Relaxed crystal structures

LiCuAl2Se4 (I-4), relaxed in r2SCAN+rVV10:
{"group": "I-4", "cell": {"a": 5.668, "c": 10.945}, "sites": [["Cu", "2a", 0, 0, 0], ["Li", "2c", 0, 0.5, 0.25], ["Al", "2b", 0, 0, 0.5], ["Al", "2d", 0, 0.5, 0.75], ["Se", "8g", 0.2597, 0.2451, 0.1229]]}

LiAgAl2Se4 (I-4), relaxed in r2SCAN+rVV10:
{"group": "I-4", "cell": {"a": 5.912, "c": 10.785}, "sites": [["Ag", "2a", 0, 0, 0], ["Li", "2c", 0, 0.5, 0.25], ["Al", "2b", 0, 0, 0.5], ["Al", "2d", 0, 0.5, 0.75], ["Se", "8g", 0.2791, 0.2576, 0.1294]]}

CuMg2AlSe4 (Pmn21), relaxed in r2SCAN+rVV10:
{"group": "Pmn2_1", "cell": {"a": 8.104, "b": 7.025, "c": 6.656}, "sites": [["Mg", "4b", 0.2512, 0.3264, 0], ["Cu", "2a", 0, 0.8388, -0.0005], ["Al", "2a", 0, 0.169, 0.4979], ["Se", "4b", 0.2479, 0.3238, 0.3864], ["Se", "2a", 0, 0.1575, 0.8571], ["Se", "2a", 0, 0.8539, 0.3635]]}

NaAgAl2Se4 (I-4), relaxed in r2SCAN+rVV10:
{"group": "I-4", "cell": {"a": 6.238, "c": 10.312}, "sites": [["Ag", "2a", 0, 0, 0], ["Na", "2c", 0, 0.5, 0.25], ["Al", "2b", 0, 0, 0.5], ["Al", "2d", 0, 0.5, 0.75], ["Se", "8g", 0.297, 0.2431, 0.1212]]}

LiMg2AlTe4 (Pmn21), relaxed in r2SCAN+rVV10:
{"group": "Pmn2_1", "cell": {"a": 9.033, "b": 7.675, "c": 7.302}, "sites": [["Mg", "4b", 0.2528, 0.3284, 0], ["Li", "2a", 0, 0.841, -0.0037], ["Al", "2a", 0, 0.1733, 0.4994], ["Te", "4b", 0.2418, 0.3256, 0.3828], ["Te", "2a", 0, 0.1734, 0.8584], ["Te", "2a", 0, 0.853, 0.3744]]}

LiCuAl2Se4 (Pc), relaxed in r2SCAN+rVV10:
{"group": "Pn", "cell": {"a": 6.511, "b": 6.791, "c": 7.988, "beta": 89.89}, "sites": [["Li", "2a", 0, 0.8376, 0.623], ["Cu", "2a", 0.5035, 0.6616, 0.3752], ["Al", "2a", -0.0008, 0.8244, 0.1241], ["Al", "2a", 0.4987, 0.6713, 0.8726], ["Se", "2a", 0.3679, 0.816, 0.1238], ["Se", "2a", 0.8675, 0.6701, 0.8792], ["Se", "2a", 0.3863, 0.839, 0.6244], ["Se", "2a", 0.8736, 0.6599, 0.3677]]}

LiCuAl2Se4 (P2221), relaxed in r2SCAN+rVV10:
{"group": "P222_1", "cell": {"a": 10.944, "b": 5.662, "c": 5.67}, "sites": [["Cu", "2a", 0.8758, 0, 0], ["Li", "2b", 0.6266, 0.5, 0], ["Al", "2a", 0.3733, 0, 0], ["Al", "2b", 0.123, 0.5, 0], ["Se", "2c", 0, 0.2535, 0.25], ["Se", "2d", 0.5, 0.2351, 0.25], ["Se", "4e", 0.7538, 0.2462, 0.7401]]}
